Relaxed surfaces of KCa2Ta3O10 (P21/m)

Miller indices refer to the conventional cell with roughly a = 7.7 Å, b = 7.7 Å, c = 15.1 Å, beta = 97.0°. A slab's termination, or an adsorbate's site, needn't be the most stable one. Unless it was free, the lattice is the bulk crystal's, which may come from another functional.

A (021) slab (24 Ca, 12 K, 120 O and 36 Ta atoms), relaxed in r2SCAN with the first 70 atoms held:
192
Lattice="7.7173 0 0 -3.6746 30.9601 0 0 0 26.619" pbc="T T F"
O 0.355 0.022 11.329
O 2.558 15.723 11.386
O -1.92 22.178 11.37
O 3.322 0.713 11.506
O 4.125 25.218 11.523
O 5.525 16.414 11.563
O 1.826 9.633 11.747
O -0.011 25.083 11.864
Ca 2.005 2.719 12.021
Ca 6.022 2.651 12.004
Ca 0.107 18.07 11.988
Ca 3.787 18.056 11.984
O 5.962 9.587 12.111
Ta 1.95 11.335 12.232
Ta 4.019 26.846 12.213
Ta 5.856 11.346 12.289
O 3.905 11.618 12.269
O -1.772 19.414 12.333
Ta 0.113 26.808 12.258
O 3.978 4.034 12.359
O 2.05 19.85 12.445
O 2.067 27.074 12.362
O -1.788 27.451 12.354
O -0.075 4.475 12.472
O 0.05 11.944 12.457
O 5.585 13.744 12.484
O 0.375 29.19 12.545
O 0.093 15.331 12.79
O 5.787 0.381 12.926
O 2.212 13.561 13.127
K 0.136 22.749 13.189
O 3.747 29.041 13.197
Ta 0 0 13.31
Ta 3.859 0 13.31
Ta -1.837 15.48 13.31
Ta 2.021 15.48 13.31
K 4.001 23.026 13.26
O 0.295 1.919 13.422
K 0.042 7.934 13.359
K 3.907 8.211 13.43
O 1.831 17.399 13.492
O -1.745 30.579 13.693
O 3.95 15.629 13.829
O 3.668 1.77 14.074
O -1.542 17.216 14.135
O 4.117 26.485 14.147
O 1.992 11.11 14.174
O 3.993 19.016 14.162
O 5.83 3.509 14.265
O 1.975 3.886 14.257
O 5.815 11.546 14.286
O 0.138 19.342 14.35
Ta -1.813 19.614 14.33
O 0.064 26.926 14.26
Ta 0.024 4.114 14.406
Ta 3.93 4.152 14.361
Ta 2.092 19.625 14.387
O -1.92 21.373 14.508
Ca 0.255 12.904 14.635
Ca 3.935 12.89 14.631
Ca 2.037 28.241 14.598
Ca -1.979 28.309 14.615
O 4.054 5.877 14.755
O 2.217 21.327 14.872
O -0.082 5.742 15.096
O -1.482 14.546 15.056
O 0.72 30.247 15.113
O 5.962 8.782 15.249
O 1.485 15.237 15.233
O 3.688 30.938 15.29
O 7.426 1.971 7.894
O 5.837 10.615 7.95
O 1.72 17.433 7.882
O 4.078 2.12 8.249
Ca 5.841 3.617 8.235
O 1.917 10.738 8.189
O 0.071 26.01 8.182
O 2.039 28.098 8.208
O -0.006 12.802 8.261
Ca 0.16 19.154 8.284
O -1.768 28.256 8.314
Ca 1.917 3.368 8.388
O 3.914 12.718 8.367
O -1.581 17.682 8.355
Ca 3.98 18.955 8.377
O 4.049 26.189 8.449
O 0.108 4.765 8.61
Ta 5.836 12.264 8.555
Ta 1.942 12.463 8.589
O 2.111 20.311 8.632
Ta 0.143 27.731 8.565
Ta 3.991 27.96 8.627
O 3.835 4.869 8.69
O -1.873 20.505 8.746
O 3.839 30.089 8.902
O 1.977 14.584 9.026
O 0.224 29.956 9.182
O 1.935 1.125 9.33
O 5.757 14.488 9.299
Ta -0.045 0.995 9.433
Ta 1.959 16.499 9.446
O 3.952 16.791 9.405
Ta 3.855 0.799 9.533
K 1.965 8.385 9.481
Ta -1.883 16.322 9.595
K 5.922 8.533 9.698
K -1.785 24.436 9.698
K 2.111 24.57 9.687
O 0.027 16.292 10.099
O 5.714 0.975 10.154
O 5.796 4.5 10.448
O 5.953 11.964 10.393
O 0.128 27.594 10.42
O 0.107 2.668 10.508
Ta 0.057 4.994 10.487
Ta 3.928 5.154 10.53
O 1.896 12.376 10.486
O 1.899 18.171 10.481
O 0.055 20.027 10.523
Ta 2.035 20.46 10.52
O 3.987 28.007 10.531
O 2.037 4.528 10.588
O 4.004 19.865 10.555
Ta -1.854 20.561 10.627
O 0.049 6.786 10.65
O 3.953 6.921 10.798
Ca 0.041 13.968 10.841
Ca 3.814 13.882 10.875
O 2.055 22.226 10.888
Ca -1.666 29.429 10.906
Ca 2.274 29.597 11.007
Ca 1.768 1.363 15.612
Ca 5.709 1.531 15.713
O 1.988 8.734 15.731
Ca 0.229 17.079 15.744
Ca 4.001 16.992 15.778
O 0.09 24.039 15.821
Ta 5.897 10.399 15.992
O 3.994 24.174 15.969
O 2.005 26.432 16.031
O 0.055 2.953 16.088
Ta 2.008 10.5 16.099
O 3.988 10.934 16.096
O 0.039 11.095 16.064
O 2.144 12.789 16.138
O 2.146 18.584 16.133
Ta 0.114 25.806 16.089
Ta 3.985 25.966 16.132
O 3.935 28.292 16.111
O 3.915 3.367 16.199
O -1.911 18.996 16.226
O -1.753 26.46 16.171
O 4.016 14.668 16.52
O -1.671 29.985 16.465
K 1.931 6.39 16.933
K 5.828 6.524 16.921
K -1.879 22.427 16.921
Ta 5.925 14.638 17.024
K 2.077 22.575 17.138
Ta 0.188 30.161 17.086
O 0.09 14.169 17.214
Ta 2.084 14.461 17.173
Ta 4.087 29.965 17.186
O -1.715 16.472 17.32
O 2.108 29.835 17.289
O 3.819 1.004 17.437
O 2.066 16.376 17.593
O 0.204 0.871 17.717
O 5.916 10.455 17.873
O 0.207 26.091 17.929
Ta 0.052 3.001 17.992
O 1.932 10.649 17.987
Ta 2.101 18.497 18.03
O 3.935 26.195 18.009
Ta 3.9 3.229 18.054
Ta -1.793 18.696 18.064
O -0.006 4.771 18.17
Ca 0.062 12.005 18.242
Ca 2.126 27.592 18.231
O 5.811 2.704 18.305
Ca 3.883 11.806 18.335
O 5.624 13.278 18.264
O 0.129 18.242 18.252
O 2.004 2.862 18.411
O 3.972 4.95 18.437
O 4.049 18.158 18.358
O 2.126 20.222 18.43
Ca -1.798 27.343 18.384
O -0.036 28.84 18.37
O 2.323 13.527 18.737
O -1.794 20.345 18.669
O -3.383 28.989 18.725

A (100) slab (32 Ca, 16 K, 160 O and 48 Ta atoms), relaxed in r2SCAN with the first 118 atoms held:
256
Lattice="15.1065 0 0 0 15.3887 0 0 0 30.88" pbc="T T F"
Ca 12.674 1.924 12.148
O 11.267 3.9 12.127
O 11.267 7.641 12.127
Ca 12.674 9.618 12.148
O 11.267 11.594 12.127
O 11.267 15.336 12.127
K 7.635 5.771 12.58
K 7.635 13.465 12.58
O 5.971 0.304 12.909
O 5.971 3.544 12.909
O 5.971 7.998 12.909
O 5.971 11.238 12.909
Ta 4.223 0.039 13.016
Ta 4.223 3.808 13.016
O 1.837 4.215 13.035
O 1.837 7.327 13.035
Ta 4.223 7.734 13.016
Ta 4.223 11.502 13.016
O 1.837 11.909 13.035
O 1.837 15.021 13.035
O 3.534 1.924 13.059
O 4.105 5.771 13.13
O 3.534 9.618 13.059
O 4.105 13.465 13.13
O 14.596 5.771 13.262
O 14.596 13.465 13.262
Ta 0 0 13.558
Ta 0 3.847 13.558
Ta 0 7.694 13.558
Ta 0 11.542 13.558
O 0.51 1.924 13.853
O 0.51 9.618 13.853
O 11.002 1.924 13.986
O 11.002 9.618 13.986
O 13.269 0.368 14.08
O 13.269 3.479 14.08
Ta 10.884 3.886 14.099
O 11.573 5.771 14.056
Ta 10.884 7.655 14.099
O 13.269 8.062 14.08
O 13.269 11.174 14.08
Ta 10.884 11.581 14.099
O 11.573 13.465 14.056
Ta 10.884 15.35 14.099
O 9.135 4.151 14.206
O 9.135 7.391 14.206
O 9.135 11.845 14.206
O 9.135 15.085 14.206
K 7.471 1.924 14.535
K 7.471 9.618 14.535
O 3.839 0.053 14.988
O 3.839 3.794 14.988
Ca 2.433 5.771 14.967
O 3.839 7.747 14.988
O 3.839 11.489 14.988
Ca 2.433 13.465 14.967
Ca 2.404 1.924 15.371
O 0.506 4.314 15.44
O 0.506 7.228 15.44
Ca 2.404 9.618 15.371
O 0.506 12.008 15.44
O 0.506 14.922 15.44
Ca 13.054 1.924 15.829
Ca 13.179 5.771 15.753
Ca 13.054 9.618 15.829
Ca 13.179 13.465 15.753
O 11.377 0.048 16.005
O 11.377 3.799 16.005
O 11.377 7.742 16.005
O 11.377 11.494 16.005
K 8.388 5.771 16.369
K 8.388 13.465 16.369
O 6.452 3.908 16.458
O 6.452 7.634 16.458
O 6.452 11.602 16.458
O 6.452 15.328 16.458
Ta 4.712 3.861 16.796
O 4.098 5.771 16.822
Ta 4.712 7.681 16.796
Ta 4.712 11.555 16.796
O 4.098 13.465 16.822
Ta 4.712 15.375 16.796
O 0.164 1.924 16.885
O 4.454 1.924 16.87
O 0.164 9.618 16.885
O 4.454 9.618 16.87
O 2.383 0.3 17.345
O 2.383 3.547 17.345
O 2.383 7.995 17.345
O 2.383 11.241 17.345
Ta 0.469 0 17.388
Ta 0.469 3.847 17.388
O 13.663 4.148 17.43
O 13.663 7.394 17.43
Ta 0.469 7.694 17.388
Ta 0.469 11.542 17.388
O 13.663 11.842 17.43
O 13.663 15.088 17.43
O 0.775 5.771 17.891
O 11.591 5.771 17.905
O 0.775 13.465 17.891
O 11.591 13.465 17.905
Ta 11.333 0.014 17.979
O 11.947 1.924 17.953
Ta 11.333 3.834 17.979
Ta 11.333 7.708 17.979
O 11.947 9.618 17.953
Ta 11.333 11.528 17.979
O 9.593 0.061 18.318
O 9.593 3.787 18.318
O 9.593 7.755 18.318
O 9.593 11.481 18.318
K 7.657 1.924 18.407
K 7.657 9.618 18.407
O 4.668 3.895 18.77
O 4.668 7.646 18.77
O 4.668 11.589 18.77
O 4.668 15.341 18.77
O 14.133 4.284 7.824
O 14.133 11.978 7.824
Ca 12.178 5.633 8.189
Ca 12.178 13.327 8.189
Ca 12.231 1.824 8.27
O 10.854 3.733 8.326
Ca 12.231 9.519 8.27
O 10.854 11.427 8.326
O 10.797 0.029 8.432
O 13.568 7.434 8.35
O 10.797 7.723 8.432
O 13.568 15.129 8.35
O 5.334 3.982 8.747
O 5.396 7.627 8.739
O 5.334 11.676 8.747
O 5.396 15.321 8.739
O 3.404 1.948 8.835
K 7.332 5.749 8.792
O 3.404 9.642 8.835
K 7.332 13.443 8.792
O 3.191 5.809 8.951
O 3.191 13.503 8.951
Ta 3.691 0.025 9.202
Ta 3.622 3.863 9.204
Ta 3.691 7.719 9.202
Ta 3.622 11.558 9.204
O 1.506 0.195 9.506
O 14.32 1.962 9.465
Ta 14.602 3.929 9.54
O 1.506 7.889 9.506
O 14.32 9.657 9.465
Ta 14.602 11.624 9.54
Ta 14.784 0.056 9.709
O 1.48 3.787 9.738
Ta 14.784 7.75 9.709
O 1.48 11.481 9.738
O 12.784 4.159 10.092
O 12.784 11.853 10.092
Ta 10.54 3.823 10.195
O 10.876 5.819 10.243
Ta 10.54 11.518 10.195
O 10.876 13.513 10.243
Ta 10.34 0.002 10.251
O 11.093 1.873 10.337
O 14.829 5.86 10.271
Ta 10.34 7.696 10.251
O 11.093 9.567 10.337
O 14.829 13.555 10.271
O 8.751 3.882 10.388
O 8.56 7.666 10.413
O 8.751 11.577 10.388
O 8.56 15.36 10.413
K 6.798 2.003 10.457
K 6.798 9.698 10.457
O 3.768 3.848 11.075
O 3.751 7.688 11.067
O 3.768 11.542 11.075
O 3.751 15.382 11.067
Ca 1.885 5.73 11.236
Ca 1.885 13.424 11.236
Ca 1.689 2.146 11.461
Ca 1.689 9.84 11.461
O 14.521 0.417 11.647
O 14.521 8.111 11.647
O 14.737 3.365 11.741
O 14.737 11.06 11.741
Ca 12.704 5.667 11.882
Ca 12.704 13.361 11.882
Ca 3.018 5.897 18.92
Ca 3.018 13.591 18.92
Ca 2.963 1.774 19.006
Ca 2.963 9.468 19.006
O 0.327 0.36 19.306
Ca 13.838 5.81 19.309
O 0.327 8.055 19.306
Ca 13.838 13.505 19.309
Ca 13.736 1.89 19.417
O 0.335 3.546 19.423
Ca 13.736 9.585 19.417
O 0.335 11.241 19.423
O 12.259 3.929 19.743
O 12.259 11.623 19.743
O 12.228 7.638 19.761
O 12.228 15.332 19.761
K 8.91 5.753 20.532
O 2.805 7.536 20.491
K 8.91 13.447 20.532
O 2.805 15.23 20.491
O 4.645 1.968 20.601
O 4.645 9.662 20.601
Ta 5.221 0.012 20.738
O 7.012 0.132 20.66
O 7.171 3.681 20.667
Ta 5.39 3.821 20.72
O 4.818 5.728 20.704
Ta 5.221 7.707 20.738
O 7.012 7.827 20.66
O 7.171 11.376 20.667
Ta 5.39 11.515 20.72
O 4.818 13.423 20.704
O 0.767 5.728 20.888
O 0.767 13.423 20.888
O 1.434 2.001 21.263
O 1.434 9.695 21.263
O 12.487 1.959 21.393
Ta 1.099 7.682 21.413
O 12.487 9.654 21.393
Ta 1.099 15.376 21.413
Ta 0.736 3.855 21.469
O 12.746 5.763 21.517
Ta 0.736 11.549 21.469
O 12.746 13.457 21.517
Ta 12.44 -0.001 21.702
Ta 12.297 3.869 21.669
Ta 12.44 7.694 21.702
Ta 12.297 11.563 21.669
O 14.355 0.195 22.049
O 14.355 7.889 22.049
K 8.929 1.846 22.136
K 8.929 9.54 22.136
O 14.234 3.701 22.357
O 10.676 3.921 22.384
O 14.234 11.395 22.357
O 10.676 11.615 22.384
O 4.842 3.795 22.513
O 4.842 11.49 22.513
O 4.789 0.088 22.567
O 4.789 7.782 22.567
O 10.961 0.018 22.69
Ca 3.394 1.953 22.669
O 2.093 4.105 22.679
O 10.961 7.713 22.69
Ca 3.394 9.647 22.669
O 2.093 11.799 22.679
Ca 3.617 5.832 22.793
Ca 3.617 13.527 22.793
O 1.951 7.525 23.017
O 1.951 15.219 23.017

A (20-1) slab (24 Ca, 12 K, 120 O and 36 Ta atoms), relaxed in r2SCAN with the first 70 atoms held:
192
Lattice="7.6944 0 0 0 30.26 0 0 0 27.1066" pbc="T T F"
Ca 5.771 27.233 11.574
O 4.314 29.216 11.604
O 7.228 29.216 11.604
O 0.467 14.628 11.678
O 3.381 14.628 11.678
Ca 1.924 16.611 11.709
Ca 5.771 1.389 11.917
Ca 1.924 1.529 11.875
O 0.048 3.196 12.13
O 3.799 3.196 12.13
Ca 5.771 16.481 12.092
O 3.9 17.967 12.085
O 7.641 17.967 12.085
K 5.771 6.18 12.535
K 5.771 21.595 12.566
O 0.304 23.288 12.669
O 3.544 23.288 12.669
O 3.908 8.076 12.939
O 7.634 8.076 12.939
O 5.771 25.15 12.928
O 1.924 10.113 13.045
O 5.771 13.931 12.989
Ta 0.039 25.006 13.008
Ta 3.808 25.006 13.008
Ta 3.861 9.845 13.051
Ta 7.681 9.845 13.051
O 0.3 12.237 13.11
O 3.547 12.237 13.11
O 1.924 25.684 13.141
O 1.924 28.81 13.139
O 5.771 10.445 13.182
O 0.368 0.878 13.513
O 3.479 0.878 13.513
Ta 0 14.099 13.553
Ta 3.847 14.099 13.553
O 4.215 27.319 13.594
O 7.327 27.319 13.594
Ta 0 29.229 13.553
Ta 3.847 29.229 13.553
O 1.924 17.753 13.925
O 5.771 2.514 13.966
O 4.148 15.961 13.997
O 7.394 15.961 13.997
O 5.771 29.648 13.968
Ta 3.886 3.192 14.098
Ta 7.655 3.192 14.098
O 1.924 14.267 14.117
O 5.771 18.085 14.061
Ta 0.014 18.353 14.055
Ta 3.834 18.353 14.055
O 1.924 3.048 14.178
O 0.061 20.122 14.168
O 3.787 20.122 14.168
O 4.151 4.91 14.437
O 7.391 4.91 14.437
K 1.924 6.603 14.54
K 1.924 22.018 14.572
O 0.053 10.231 15.021
O 3.794 10.231 15.021
Ca 1.924 11.717 15.014
O 3.895 25.002 14.977
O 7.646 25.002 14.977
Ca 5.771 26.669 15.232
Ca 1.924 26.809 15.189
Ca 5.771 11.587 15.398
O 4.314 13.57 15.428
O 7.228 13.57 15.428
Ca 1.924 0.965 15.533
O 0.467 29.242 15.503
O 3.381 29.242 15.503
O 3.624 0.39 7.924
O 4.288 15.127 7.855
Ca 2.007 2.094 8.089
Ca 5.81 1.851 8.216
Ca 5.741 16.97 8.229
Ca 1.906 17.254 8.198
O 3.995 24.573 8.174
O 0.287 0.596 8.336
O 3.965 3.255 8.315
O 7.633 3.359 8.339
O 3.876 18.489 8.297
O 0.05 15.764 8.426
O 7.629 18.513 8.403
O 0.159 8.798 8.721
O 3.639 8.865 8.709
K 5.648 22.387 8.725
O 7.665 24.186 8.666
O 7.623 27.868 8.716
K 5.713 7.104 8.758
O 5.752 10.672 8.778
O 3.916 27.97 8.997
Ta 7.664 10.479 9.249
O 1.891 11.036 9.17
Ta 3.883 26.014 9.208
Ta 3.851 10.546 9.254
Ta 0.023 25.844 9.285
O 1.927 26.197 9.3
O 1.905 14.176 9.497
O 5.818 26.159 9.522
Ta 7.677 29.504 9.548
O 7.326 12.637 9.562
Ta 3.866 14.642 9.562
Ta 3.825 29.861 9.568
O 5.821 30.182 9.589
Ta 0.007 14.442 9.74
O 4.085 12.663 9.805
O 3.307 16.491 9.9
Ta 7.671 3.875 10.139
O 1.88 3.32 10.166
Ta 3.892 3.654 10.16
O 4.053 5.444 10.248
O 7.513 5.649 10.225
K 1.984 7.312 10.245
O 5.806 14.979 10.203
Ta 3.851 18.776 10.162
Ta 7.572 18.96 10.214
O 1.842 29.582 10.201
O 5.853 3.052 10.292
O 5.765 18.111 10.26
O 1.826 18.589 10.288
O 3.693 1.348 10.397
O 4.043 20.551 10.369
O 7.345 20.726 10.375
K 1.871 22.293 10.619
O 3.993 10.324 11.105
O 7.501 10.354 11.096
O 3.785 25.845 11.165
O 0.116 25.932 11.201
Ca 2.083 12.47 11.273
Ca 5.719 12.176 11.441
Ca 2.043 27.429 11.393
Ca 5.89 0.768 15.713
Ca 1.872 16.022 15.665
Ca 5.93 15.728 15.834
O 3.963 2.266 15.906
O 7.632 2.353 15.942
O 3.654 17.844 16.01
O 0.146 17.874 16.002
K 5.719 5.905 16.488
O 3.498 7.472 16.732
O 0.196 7.647 16.737
O 7.54 26.85 16.709
O 5.673 9.609 16.818
O 1.918 10.087 16.847
O 2.006 25.146 16.815
Ta 3.724 9.238 16.893
Ta 0.004 9.422 16.945
O 1.959 13.219 16.903
K 5.831 20.886 16.861
O 3.666 22.549 16.882
O 0.206 22.754 16.859
Ta 0.045 24.544 16.946
O 5.727 24.878 16.941
O 5.69 28.875 16.906
Ta 3.823 24.323 16.967
O 7.155 11.707 17.207
O 0.238 15.535 17.302
Ta 3.854 13.756 17.366
Ta 0.019 13.556 17.544
O 3.479 15.561 17.544
O 1.974 28.276 17.517
Ta 7.672 28.597 17.539
O 1.97 2.039 17.585
O 5.752 14.022 17.609
Ta 3.829 28.954 17.559
O 5.774 2.001 17.807
Ta 3.87 2.354 17.821
Ta 0.036 2.184 17.899
O 5.738 17.162 17.937
Ta 0.004 17.651 17.853
Ta 3.817 17.719 17.858
O 0.069 0.228 18.109
O 1.904 17.526 18.328
K 1.866 21.094 18.349
O 3.776 0.33 18.391
O 3.818 4.012 18.44
K 1.801 5.811 18.382
O 7.486 19.333 18.398
O 4.006 19.4 18.386
O 3.782 9.685 18.704
O 3.897 12.434 18.681
O 0.029 9.709 18.81
O 3.785 24.839 18.767
O 0.118 24.942 18.791
O 4.134 27.602 18.771
O 0.148 3.625 18.933
Ca 5.754 10.944 18.909
Ca 1.893 11.228 18.877
Ca 1.962 26.347 18.891
Ca 5.854 26.104 19.018
O 7.471 27.808 19.183
O 0.441 13.071 19.252
